Relaxed crystal structures

Ba3Gd2Lu2O9 (R3), relaxed in r2SCAN:
{"group": "R3", "cell": {"a": 6.091, "c": 25.178}, "sites": [["Ba", "3a", 0, 0, 0], ["Ba", "3a", 0, 0, 0.4148], ["Ba", "3a", 0, 0, 0.581], ["Lu", "3a", 0, 0, 0.715], ["Lu", "3a", 0, 0, 0.2801], ["Gd", "3a", 0, 0, 0.1536], ["Gd", "3a", 0, 0, 0.8412], ["O", "9b", 0.4573, -0.0009, -0.0021], ["O", "9b", 0.3509, 0.2455, 0.1063], ["O", "9b", 0.6472, 0.7568, 0.8875]]}

Rb3GdO3 (C2/m), relaxed in r2SCAN:
{"group": "C2/m", "cell": {"a": 7.732, "b": 12.3, "c": 7.209, "beta": 98.66}, "sites": [["Rb", "4g", 0, 0.2559, 0], ["Rb", "4h", 0, 0.2041, 0.5], ["Rb", "4i", 0.6413, 0, 0.3635], ["Gd", "4i", 0.1843, 0, 0.1467], ["O", "4i", 0.9023, 0, 0.1643], ["O", "8j", 0.3152, 0.1411, 0.2676]]}

Ba3Gd2Y2O9 (R3), relaxed in r2SCAN:
{"group": "R3", "cell": {"a": 6.134, "c": 25.534}, "sites": [["Ba", "3a", 0, 0, 0], ["Ba", "3a", 0, 0, 0.4111], ["Ba", "3a", 0, 0, 0.5769], ["Y", "3a", 0, 0, 0.7112], ["Y", "3a", 0, 0, 0.2752], ["Gd", "3a", 0, 0, 0.1491], ["Gd", "3a", 0, 0, 0.8371], ["O", "9b", 0.4393, -0.0026, -0.0061], ["O", "9b", 0.3492, 0.2515, 0.1027], ["O", "9b", 0.6464, 0.7441, 0.8808]]}

La3GdO6 (Pm), relaxed in r2SCAN:
{"group": "Pm", "cell": {"a": 6.73, "b": 3.891, "c": 6.065, "beta": 90.1}, "sites": [["Gd", "1a", 0.3333, 0, 0.25], ["La", "1b", 0.8395, 0.5, 0.2394], ["La", "1a", 0.6648, 0, 0.7489], ["La", "1b", 0.175, 0.5, 0.7542], ["O", "1a", 0.0161, 0, 0.0002], ["O", "1b", 0.4967, 0.5, -0.016], ["O", "1a", 0.3359, 0, 0.6272], ["O", "1b", 0.8372, 0.5, 0.6384], ["O", "1a", 0.6611, 0, 0.3377], ["O", "1b", 0.1799, 0.5, 0.3404]]}
